Relaxed structures: Sc2O3

Films of Sc2O3 with (100) faces were cut to different thicknesses. Each has the bulk's composition, and bare surfaces. The in-plane lattice was held at the bulk's, and all atoms relaxed.

Sc2O3 (Pnma), relaxed in HSE06:
{"group": "Pnma", "cell": {"a": 5.591, "b": 3.044, "c": 12.112}, "sites": [["O", "4c", 0.0269, 0.25, 0.6045], ["O", "4c", 0.1329, 0.25, 0.2206], ["O", "4c", 0.1359, 0.75, 0.9358], ["Sc", "4c", 0.1847, 0.25, 0.8032], ["Sc", "4c", 0.2403, 0.75, 0.5499]]}

Sc2O3 (Pnma), relaxed in r2SCAN+rVV10:
{"group": "Pnma", "cell": {"a": 5.608, "b": 3.043, "c": 11.99}, "sites": [["O", "4c", 0.0249, 0.25, 0.6057], ["O", "4c", 0.1348, 0.75, 0.9351], ["O", "4c", 0.1371, 0.25, 0.2201], ["Sc", "4c", 0.1735, 0.25, 0.8005], ["Sc", "4c", 0.2387, 0.75, 0.5483]]}

The (100) surface of Sc2O3 (Pnma), 5.6 Å film, relaxed in HSE06:
20
Lattice="3.0444 0 0 0 12.1142 0 0 0 18.3128" pbc="T T F"
O 0.761 10.188 6.547
O 0.761 3.516 7.091
O 2.283 6.997 7.078
Sc 2.283 11.241 7.335
Sc 0.761 8.409 7.549
O 0.761 0.665 7.623
Sc 0.761 5.457 7.786
Sc 2.283 2.435 7.896
O 2.283 9.587 8.66
O 2.283 4.877 8.962
O 0.761 7.237 9.351
O 0.761 2.527 9.653
Sc 0.761 9.679 10.417
Sc 2.283 6.657 10.527
O 2.283 11.449 10.69
Sc 2.283 3.705 10.764
Sc 0.761 0.873 10.978
O 0.761 5.117 11.234
O 2.283 8.598 11.222
O 2.283 1.926 11.766

The (100) surface of Sc2O3 (Pnma), 5.6 Å film, relaxed in PBEsol:
20
Lattice="3.0352 0 0 0 11.9431 0 0 0 18.3128" pbc="T T F"
O 0.759 10.078 6.548
O 0.759 3.478 7.079
O 2.276 6.889 7.073
Sc 2.276 11.111 7.379
Sc 0.759 8.302 7.527
O 0.759 0.686 7.678
Sc 0.759 5.385 7.779
Sc 2.276 2.435 7.936
O 2.276 9.436 8.645
O 2.276 4.779 8.96
O 0.759 7.164 9.352
O 0.759 2.507 9.668
Sc 0.759 9.508 10.377
Sc 2.276 6.558 10.534
O 2.276 11.257 10.635
Sc 2.276 3.641 10.786
Sc 0.759 0.832 10.933
O 0.759 5.054 11.24
O 2.276 8.465 11.234
O 2.276 1.865 11.764

The (100) surface of Sc2O3 (Pnma), 5.6 Å film, relaxed in r2SCAN:
20
Lattice="3.0488 0 0 0 12.0652 0 0 0 18.3128" pbc="T T F"
O 0.762 10.16 6.536
O 0.762 3.506 7.081
O 2.287 6.963 7.067
Sc 2.287 11.209 7.348
Sc 0.762 8.379 7.531
O 0.762 0.676 7.647
Sc 0.762 5.436 7.777
Sc 2.287 2.438 7.915
O 2.287 9.542 8.65
O 2.287 4.844 8.962
O 0.762 7.221 9.351
O 0.762 2.523 9.663
Sc 0.762 9.627 10.398
Sc 2.287 6.629 10.536
O 2.287 11.389 10.666
Sc 2.287 3.687 10.782
Sc 0.762 0.857 10.965
O 0.762 5.102 11.246
O 2.287 8.559 11.232
O 2.287 1.905 11.777

The (100) surface of Sc2O3 (Pnma), 5.6 Å film, relaxed in r2SCAN+rVV10:
20
Lattice="3.0431 0 0 0 11.9924 0 0 0 18.3128" pbc="T T F"
O 0.761 10.109 6.533
O 0.761 3.489 7.079
O 2.282 6.915 7.064
Sc 2.282 11.152 7.358
Sc 0.761 8.332 7.522
O 0.761 0.68 7.669
Sc 0.761 5.407 7.777
Sc 2.282 2.436 7.93
O 2.282 9.48 8.643
O 2.282 4.805 8.966
O 0.761 7.188 9.347
O 0.761 2.512 9.67
Sc 0.761 9.557 10.382
Sc 2.282 6.586 10.535
O 2.282 11.313 10.643
Sc 2.282 3.661 10.791
Sc 0.761 0.841 10.955
O 0.761 5.078 11.249
O 2.282 8.503 11.234
O 2.282 1.883 11.78

The (100) surface of Sc2O3 (Pnma), 8.4 Å film, relaxed in HSE06:
30
Lattice="3.0444 0 0 0 12.1142 0 0 0 21.1092" pbc="T T F"
O 0.761 10.317 6.754
O 2.283 6.931 7.115
O 0.761 3.638 7.158
Sc 0.761 8.408 7.532
Sc 2.283 11.34 7.591
O 0.761 0.875 7.714
Sc 2.283 2.533 7.913
Sc 0.761 5.521 7.907
O 2.283 9.353 8.658
O 2.283 4.919 9.153
O 0.761 7.308 9.402
O 2.283 11.505 9.723
O 0.761 2.624 9.753
Sc 0.761 9.69 10.237
Sc 0.761 0.628 10.52
Sc 2.283 6.685 10.589
Sc 2.283 3.633 10.872
O 0.761 5.448 11.386
O 2.283 8.681 11.356
O 2.283 1.251 11.708
O 0.761 10.976 11.956
O 0.761 3.295 12.451
Sc 0.761 8.59 13.196
Sc 2.283 11.578 13.202
O 2.283 6.932 13.396
Sc 0.761 5.283 13.518
Sc 2.283 2.351 13.577
O 0.761 0.874 13.995
O 2.283 9.695 13.951
O 2.283 4.26 14.356

The (100) surface of Sc2O3 (Pnma), 8.4 Å film, relaxed in PBEsol:
30
Lattice="3.0352 0 0 0 11.9431 0 0 0 21.1092" pbc="T T F"
O 0.759 10.198 6.724
O 2.276 6.828 7.1
O 0.759 3.577 7.158
Sc 0.759 8.3 7.488
Sc 2.276 11.187 7.619
O 0.759 0.853 7.839
Sc 0.759 5.446 7.905
Sc 2.276 2.545 7.999
O 2.276 9.222 8.61
O 2.276 4.809 9.132
O 0.759 7.223 9.406
O 0.759 2.605 9.783
O 2.276 11.285 9.766
Sc 0.759 9.544 10.195
Sc 0.759 0.617 10.501
Sc 2.276 6.589 10.608
Sc 2.276 3.572 10.915
O 0.759 5.314 11.344
O 2.276 8.576 11.326
O 2.276 1.251 11.704
O 0.759 10.78 11.977
O 0.759 3.25 12.499
Sc 0.759 8.517 13.11
Sc 2.276 11.417 13.204
O 2.276 6.825 13.27
Sc 0.759 5.216 13.49
Sc 2.276 2.328 13.621
O 0.759 0.857 14.009
O 2.276 9.549 13.951
O 2.276 4.227 14.386

The (100) surface of Sc2O3 (Pnma), 8.4 Å film, relaxed in r2SCAN:
30
Lattice="3.0488 0 0 0 12.0652 0 0 0 21.1092" pbc="T T F"
O 0.762 10.289 6.723
O 0.762 3.619 7.148
O 2.287 6.9 7.094
Sc 0.762 8.379 7.497
Sc 2.287 11.299 7.593
O 0.762 0.865 7.772
Sc 0.762 5.501 7.896
Sc 2.287 2.548 7.952
O 2.287 9.316 8.625
O 2.287 4.877 9.137
O 0.762 7.286 9.398
O 2.287 11.429 9.742
O 0.762 2.622 9.767
Sc 0.762 9.649 10.212
Sc 0.762 0.625 10.511
Sc 2.287 6.658 10.598
Sc 2.287 3.616 10.897
O 2.287 8.655 11.342
O 0.762 5.396 11.367
O 2.287 1.253 11.711
O 0.762 10.91 11.973
O 0.762 3.283 12.485
Sc 0.762 8.581 13.157
Sc 2.287 11.533 13.214
O 2.287 6.898 13.337
Sc 0.762 5.266 13.516
Sc 2.287 2.346 13.613
O 0.762 0.867 14.015
O 2.287 9.652 13.961
O 2.287 4.256 14.386

The (100) surface of Sc2O3 (Pnma), 8.4 Å film, relaxed in r2SCAN+rVV10:
30
Lattice="3.0431 0 0 0 11.9924 0 0 0 21.1092" pbc="T T F"
O 0.761 10.234 6.711
O 2.282 6.855 7.089
O 0.761 3.595 7.151
Sc 0.761 8.331 7.481
Sc 2.282 11.236 7.597
O 0.761 0.858 7.802
Sc 0.761 5.469 7.898
Sc 2.282 2.544 7.977
O 2.282 9.261 8.61
O 2.282 4.836 9.136
O 0.761 7.248 9.395
O 0.761 2.608 9.778
O 2.282 11.349 9.751
Sc 0.761 9.586 10.198
Sc 0.761 0.618 10.512
Sc 2.282 6.614 10.597
Sc 2.282 3.59 10.912
O 2.282 8.604 11.332
O 0.761 5.353 11.358
O 2.282 1.252 11.715
O 0.761 10.833 11.973
O 0.761 3.265 12.499
Sc 0.761 8.54 13.132
Sc 2.282 11.465 13.212
O 2.282 6.854 13.307
Sc 0.761 5.239 13.512
Sc 2.282 2.335 13.628
O 0.761 0.859 14.02
O 2.282 9.591 13.958
O 2.282 4.237 14.398

The (100) surface of Sc2O3 (Pnma), 11.2 Å film, relaxed in HSE06:
40
Lattice="3.0444 0 0 0 12.1142 0 0 0 23.9056" pbc="T T F"
O 0.761 10.34 6.731
O 0.761 3.618 7.129
O 2.283 6.961 7.092
Sc 0.761 8.43 7.512
O 0.761 0.893 7.643
Sc 2.283 11.373 7.564
Sc 2.283 2.52 7.885
Sc 0.761 5.509 7.857
O 2.283 9.405 8.632
O 2.283 4.878 9.064
O 0.761 7.315 9.392
O 2.283 11.588 9.75
O 0.761 2.573 9.825
Sc 0.761 9.738 10.203
Sc 2.283 6.67 10.548
Sc 0.761 0.625 10.65
Sc 2.283 3.661 10.86
O 0.761 5.248 11.208
O 2.283 8.795 11.283
O 2.283 1.197 11.909
O 0.761 10.918 11.997
O 0.761 3.319 12.622
O 2.283 6.866 12.697
Sc 0.761 8.453 13.045
Sc 2.283 11.489 13.256
Sc 0.761 5.444 13.358
Sc 2.283 2.376 13.703
O 2.283 9.541 14.08
O 0.761 0.526 14.156
O 2.283 4.8 14.514
O 0.761 7.237 14.842
O 0.761 2.709 15.274
Sc 2.283 6.606 16.049
Sc 0.761 9.594 16.02
Sc 0.761 0.741 16.341
O 2.283 11.221 16.262
Sc 2.283 3.684 16.394
O 0.761 5.154 16.814
O 2.283 8.496 16.777
O 2.283 1.775 17.174

The (100) surface of Sc2O3 (Pnma), 11.2 Å film, relaxed in PBEsol:
40
Lattice="3.0352 0 0 0 11.9431 0 0 0 23.9056" pbc="T T F"
O 0.759 10.205 6.702
O 0.759 3.552 7.136
O 2.276 6.843 7.076
Sc 0.759 8.309 7.468
Sc 2.276 11.214 7.586
O 0.759 0.864 7.751
Sc 0.759 5.424 7.859
Sc 2.276 2.52 7.978
O 2.276 9.264 8.593
O 2.276 4.764 9.066
O 0.759 7.219 9.376
O 0.759 2.541 9.842
O 2.276 11.358 9.789
Sc 0.759 9.582 10.162
Sc 2.276 6.561 10.542
Sc 0.759 0.604 10.635
Sc 2.276 3.568 10.924
O 0.759 5.167 11.208
O 2.276 8.658 11.258
O 2.276 1.218 11.881
O 0.759 10.725 12.025
O 0.759 3.285 12.647
O 2.276 6.776 12.697
Sc 0.759 8.375 12.982
Sc 2.276 11.339 13.271
Sc 0.759 5.383 13.363
Sc 2.276 2.361 13.744
O 0.759 0.585 14.117
O 2.276 9.402 14.063
O 2.276 4.724 14.53
O 0.759 7.18 14.84
O 0.759 2.679 15.312
Sc 0.759 9.423 15.928
Sc 2.276 6.519 16.047
O 2.276 11.079 16.154
Sc 0.759 0.729 16.32
Sc 2.276 3.634 16.438
O 0.759 5.1 16.829
O 2.276 8.391 16.77
O 2.276 1.738 17.204

The (100) surface of Sc2O3 (Pnma), 11.2 Å film, relaxed in r2SCAN:
40
Lattice="3.0488 0 0 0 12.0652 0 0 0 23.9056" pbc="T T F"
O 0.762 10.302 6.695
O 0.762 3.596 7.117
O 2.287 6.92 7.065
Sc 0.762 8.393 7.47
Sc 2.287 11.328 7.557
O 0.762 0.879 7.686
Sc 0.762 5.482 7.842
Sc 2.287 2.529 7.923
O 2.287 9.362 8.598
O 2.287 4.831 9.054
O 0.762 7.284 9.372
O 0.762 2.563 9.827
O 2.287 11.506 9.761
Sc 0.762 9.692 10.173
Sc 2.287 6.634 10.539
Sc 0.762 0.616 10.637
Sc 2.287 3.624 10.892
O 0.762 5.222 11.207
O 2.287 8.753 11.264
O 2.287 1.212 11.894
O 0.762 10.853 12.012
O 0.762 3.313 12.642
O 2.287 6.843 12.699
Sc 0.762 8.441 13.014
Sc 2.287 11.449 13.268
Sc 0.762 5.431 13.367
Sc 2.287 2.373 13.733
O 0.762 0.559 14.144
O 2.287 9.502 14.079
O 2.287 4.781 14.533
O 0.762 7.234 14.851
O 0.762 2.703 15.308
Sc 0.762 9.536 15.982
Sc 2.287 6.583 16.063
O 2.287 11.186 16.219
Sc 0.762 0.737 16.349
Sc 2.287 3.672 16.435
O 0.762 5.145 16.84
O 2.287 8.47 16.789
O 2.287 1.763 17.211

The (100) surface of Sc2O3 (Pnma), 11.2 Å film, relaxed in r2SCAN+rVV10:
40
Lattice="3.0431 0 0 0 11.9924 0 0 0 23.9056" pbc="T T F"
O 0.761 10.245 6.686
O 0.761 3.572 7.122
O 2.282 6.873 7.062
Sc 0.761 8.344 7.456
Sc 2.282 11.264 7.563
O 0.761 0.869 7.72
Sc 0.761 5.449 7.847
Sc 2.282 2.526 7.952
O 2.282 9.304 8.587
O 2.282 4.79 9.06
O 0.761 7.244 9.367
O 0.761 2.548 9.835
O 2.282 11.422 9.771
Sc 0.761 9.626 10.158
Sc 2.282 6.588 10.537
Sc 0.761 0.607 10.637
Sc 2.282 3.59 10.914
O 0.761 5.19 11.208
O 2.282 8.695 11.255
O 2.282 1.217 11.889
O 0.761 10.775 12.017
O 0.761 3.297 12.651
O 2.282 6.802 12.698
Sc 0.761 8.402 12.992
Sc 2.282 11.385 13.269
Sc 0.761 5.404 13.369
Sc 2.282 2.366 13.747
O 0.761 0.571 14.134
O 2.282 9.445 14.07
O 2.282 4.748 14.538
O 0.761 7.203 14.846
O 0.761 2.688 15.319
Sc 0.761 9.466 15.953
Sc 2.282 6.543 16.059
O 2.282 11.123 16.186
Sc 0.761 0.728 16.343
Sc 2.282 3.649 16.449
O 0.761 5.12 16.844
O 2.282 8.421 16.784
O 2.282 1.748 17.22
